Relaxed crystal structures

Ti2CrSn4 (P4/mmm), relaxed in r2SCAN:
{"group": "P4/mmm", "cell": {"a": 4.931, "c": 6.254}, "sites": [["Ti", "1a", 0, 0, 0], ["Ti", "1b", 0, 0, 0.5], ["Cr", "1c", 0.5, 0.5, 0], ["Sn", "4i", 0, 0.5, 0.2555]]}

Ti2CrSn4 (Cccm), relaxed in r2SCAN:
{"group": "Cccm", "cell": {"a": 13.871, "b": 7.075, "c": 5.914}, "sites": [["Cr", "4a", 0, 0, 0.25], ["Ti", "8l", 0.1474, 0.32, 0], ["Sn", "8l", 0.0659, 0.6836, 0], ["Sn", "8g", 0.2032, 0, 0.25]]}

Ti2CrSn4 (C2/m), relaxed in r2SCAN:
{"group": "C2/m", "cell": {"a": 13.56, "b": 4.338, "c": 5.629, "beta": 107.53}, "sites": [["Cr", "2a", 0, 0, 0], ["Ti", "4i", 0.2092, 0, 0.3549], ["Sn", "4i", 0.4346, 0, 0.6707], ["Sn", "4i", 0.1801, 0, 0.838]]}

Ti2CrSn4 (P-1), relaxed in r2SCAN:
{"group": "P-1", "cell": {"a": 5.683, "b": 5.665, "c": 21.54, "alpha": 93.77, "beta": 89.9, "gamma": 119.77}, "sites": [["Ti", "2i", 0.2505, 0.5011, 0.0028], ["Ti", "2i", 0.7824, 0.0719, 0.2232], ["Ti", "2i", 0.7829, 0.573, 0.2262], ["Ti", "2i", 0.3141, 0.1437, 0.4475], ["Cr", "2i", 0.8258, 0.6465, 0.4453], ["Cr", "2i", 0.8255, 0.1518, 0.445], ["Sn", "2i", 0.2541, 0.0096, 0.029], ["Sn", "2i", 0.5984, 0.7004, 0.1122], ["Sn", "2i", 0.9352, 0.3706, 0.1121], ["Sn", "2i", 0.2778, 0.0625, 0.1922], ["Sn", "2i", 0.2866, 0.5813, 0.2503], ["Sn", "2i", 0.6261, 0.2738, 0.3366], ["Sn", "2i", 0.9809, 0.948, 0.3358], ["Sn", "2i", 0.3187, 0.6445, 0.4407]]}

Ti2CrSn4 (C2/m), relaxed in r2SCAN:
{"group": "C2/m", "cell": {"a": 5.618, "b": 66.853, "c": 5.648, "beta": 119.21}, "sites": [["Ti", "4g", 0, 0.0353, 0], ["Ti", "4g", 0, 0.1074, 0], ["Ti", "4g", 0, 0.2499, 0], ["Ti", "4h", 0, 0.3208, 0.5], ["Ti", "4h", 0, 0.3932, 0.5], ["Ti", "4h", 0, 0.4647, 0.5], ["Cr", "4g", 0, 0.1787, 0], ["Cr", "4g", 0, 0.3222, 0], ["Cr", "4h", 0, 0.0356, 0.5], ["Sn", "4g", 0, 0.4013, 0], ["Sn", "4g", 0, 0.4646, 0], ["Sn", "4h", 0, 0.1154, 0.5], ["Sn", "4h", 0, 0.1787, 0.5], ["Sn", "4h", 0, 0.2407, 0.5], ["Sn", "4i", 0.165, 0, 0.3333], ["Sn", "8j", 0.1623, 0.2861, 0.8262], ["Sn", "8j", 0.1687, 0.0707, 0.3299], ["Sn", "8j", 0.1691, 0.3564, 0.8255]]}

Ti2CrSn4 (Cmce), relaxed in r2SCAN:
{"group": "Cmce", "cell": {"a": 5.885, "b": 28.468, "c": 7.053}, "sites": [["Ti", "8e", 0.25, 0.1157, 0.25], ["Ti", "8f", 0, 0.056, 0.9521], ["Cr", "8e", 0.25, 0.273, 0.25], ["Sn", "8f", 0, 0.1564, 0.9369], ["Sn", "8f", 0, 0.0872, 0.577], ["Sn", "8e", 0.25, 0.0148, 0.25], ["Sn", "8f", 0, 0.1972, 0.4171]]}

Ti2CrSn4 (Pbcm), relaxed in r2SCAN:
{"group": "Pbcm", "cell": {"a": 28.494, "b": 7.073, "c": 5.86}, "sites": [["Ti", "4c", 0.939, 0.25, 0], ["Ti", "4c", 0.2914, 0.25, 0], ["Ti", "4d", 0.1194, 0.0491, 0.25], ["Ti", "4d", 0.232, 0.9516, 0.25], ["Cr", "4c", 0.5989, 0.25, 0], ["Cr", "4c", 0.4526, 0.25, 0], ["Sn", "4d", 0.0181, 0.0716, 0.25], ["Sn", "4d", 0.0906, 0.4259, 0.25], ["Sn", "4c", 0.8388, 0.25, 0], ["Sn", "4c", 0.1908, 0.25, 0], ["Sn", "4d", 0.2636, 0.5775, 0.25], ["Sn", "4d", 0.3322, 0.9401, 0.25], ["Sn", "4d", 0.3747, 0.4119, 0.25], ["Sn", "4d", 0.4748, 0.9239, 0.25]]}

Ti2CrSn4 (Ama2), relaxed in r2SCAN:
{"group": "Ama2", "cell": {"a": 6.072, "b": 7.033, "c": 13.636}, "sites": [["Ti", "4a", 0, 0, 0], ["Cr", "4b", 0.25, 0.307, 0.1503], ["Ti", "4b", 0.25, 0.6924, 0.8659], ["Sn", "4b", 0.25, 0.6791, 0.0779], ["Sn", "4b", 0.25, 0.3215, 0.9395], ["Sn", "4a", 0, 0, 0.2147], ["Sn", "4a", 0, 0, 0.7916]]}

Ti2CrSn4 (C2/m), relaxed in r2SCAN:
{"group": "C2/m", "cell": {"a": 9.874, "b": 5.68, "c": 21.656, "beta": 94.62}, "sites": [["Ti", "4g", 0, 0.2499, 0], ["Ti", "4i", 0.1699, 0, 0.5518], ["Ti", "8j", 0.0399, 0.25, 0.2273], ["Cr", "8j", 0.0734, 0.2527, 0.4453], ["Sn", "4i", 0.0321, 0, 0.6632], ["Sn", "4i", 0.0763, 0, 0.1134], ["Sn", "4i", 0.2166, 0, 0.8092], ["Sn", "4i", 0.2445, 0, 0.9689], ["Sn", "4i", 0.2937, 0, 0.249], ["Sn", "4i", 0.3261, 0, 0.441], ["Sn", "4i", 0.354, 0, 0.6622], ["Sn", "4i", 0.463, 0, 0.1133]]}

Ti2CrSn4 (P-1), no spin, relaxed in r2SCAN:
{"group": "P-1", "cell": {"a": 5.569, "b": 5.576, "c": 21.261, "alpha": 91.44, "beta": 92.62, "gamma": 119.49}, "sites": [["Ti", "2i", 0.2508, 0.5006, 0.003], ["Ti", "2i", 0.817, 0.0558, 0.2275], ["Ti", "2i", 0.8174, 0.5559, 0.2307], ["Ti", "2i", 0.3735, 0.1144, 0.4527], ["Cr", "2i", 0.9085, 0.6465, 0.4605], ["Cr", "2i", 0.8943, 0.1136, 0.4521], ["Sn", "2i", 0.2588, 0.007, 0.0293], ["Sn", "2i", 0.6143, 0.6928, 0.115], ["Sn", "2i", 0.9533, 0.3639, 0.115], ["Sn", "2i", 0.3087, 0.0487, 0.1986], ["Sn", "2i", 0.3271, 0.5646, 0.2621], ["Sn", "2i", 0.687, 0.2606, 0.3453], ["Sn", "2i", 1.0202, 0.914, 0.3426], ["Sn", "2i", 0.3704, 0.6076, 0.4271]]}

Ti2CrSn4 (P21/m), no spin, relaxed in r2SCAN:
{"group": "P2_1/m", "cell": {"a": 7.016, "b": 5.955, "c": 26.907, "beta": 94.07}, "sites": [["Ti", "2e", 0.0137, 0.25, 0.3734], ["Ti", "2e", 0.5195, 0.25, 0.7489], ["Ti", "2e", 0.5821, 0.25, 0.6263], ["Ti", "2e", 0.8881, 0.25, 0.2559], ["Ti", "4f", 0.1675, 0.5081, 0.1909], ["Ti", "4f", 0.2676, 0.5004, 0.5646], ["Cr", "4f", 0.2639, 0.583, 0.0495], ["Cr", "4f", 0.3542, 0.5623, 0.927], ["Sn", "2e", 0.0476, 0.25, 0.9], ["Sn", "2e", 0.0664, 0.25, 0.4806], ["Sn", "2e", 0.1473, 0.25, 0.7781], ["Sn", "2e", 0.3373, 0.25, 0.116], ["Sn", "2e", 0.4002, 0.25, 0.4039], ["Sn", "2e", 0.4243, 0.25, 0.996], ["Sn", "2e", 0.5005, 0.25, 0.2245], ["Sn", "2e", 0.5128, 0.25, 0.8602], ["Sn", "2e", 0.5766, 0.25, 0.5191], ["Sn", "2e", 0.8322, 0.25, 0.1521], ["Sn", "2e", 0.9519, 0.25, 0.5958], ["Sn", "2e", 0.9617, 0.25, 0.0313], ["Sn", "4f", 0.1978, 0.5011, 0.2982], ["Sn", "4f", 0.2972, 0.0011, 0.6709]]}

Ti2CrSn4 (P-1), relaxed in r2SCAN:
{"group": "P-1", "cell": {"a": 5.67, "b": 5.684, "c": 43.084, "alpha": 90.11, "beta": 86.23, "gamma": 119.85}, "sites": [["Ti", "2i", 0.2497, 0.5, 0], ["Ti", "2i", 0.6799, 0.9705, 0.1117], ["Ti", "2i", 0.968, 0.5995, 0.164], ["Ti", "2i", 0.3971, 0.0679, 0.2748], ["Ti", "2i", 0.8963, 0.0676, 0.276], ["Ti", "2i", 0.3243, 0.5348, 0.3864], ["Ti", "2i", 0.3225, 0.0339, 0.3892], ["Ti", "2i", 0.751, 0.5005, 0.4985], ["Cr", "2i", 0.1775, 0.4592, 0.1105], ["Cr", "2i", 0.6721, 0.4592, 0.1105], ["Cr", "2i", 0.4707, 0.1109, 0.1652], ["Cr", "2i", 0.9757, 0.1104, 0.1653], ["Sn", "2i", 0.2411, 0.996, 0.0139], ["Sn", "2i", 0.5507, 0.657, 0.0562], ["Sn", "2i", 0.8749, 0.3049, 0.0558], ["Sn", "2i", 0.1796, 0.9665, 0.1081], ["Sn", "2i", 0.4683, 0.6035, 0.1676], ["Sn", "2i", 0.7724, 0.2663, 0.2199], ["Sn", "2i", 0.0978, 0.9112, 0.2195], ["Sn", "2i", 0.4053, 0.5717, 0.2626], ["Sn", "2i", 0.8863, 0.5627, 0.2919], ["Sn", "2i", 0.1949, 0.2199, 0.3316], ["Sn", "2i", 0.524, 0.8827, 0.3316], ["Sn", "2i", 0.8333, 0.5389, 0.3725], ["Sn", "2i", 0.8147, 0.0302, 0.401], ["Sn", "2i", 0.119, 0.6844, 0.4438], ["Sn", "2i", 0.4545, 0.3497, 0.4438], ["Sn", "2i", 0.7589, 0.0042, 0.4864]]}

Ti2CrSn4 (C2/c), relaxed in r2SCAN:
{"group": "C2/c", "cell": {"a": 10.202, "b": 10.542, "c": 5.574, "beta": 107.63}, "sites": [["Ti", "8f", 0.2372, 0.3802, 0.1069], ["Cr", "4a", 0, 0, 0], ["Sn", "4e", 0, 0.4438, 0.25], ["Sn", "4e", 0, 0.7574, 0.25], ["Sn", "8f", 0.194, 0.1415, 0.3451]]}
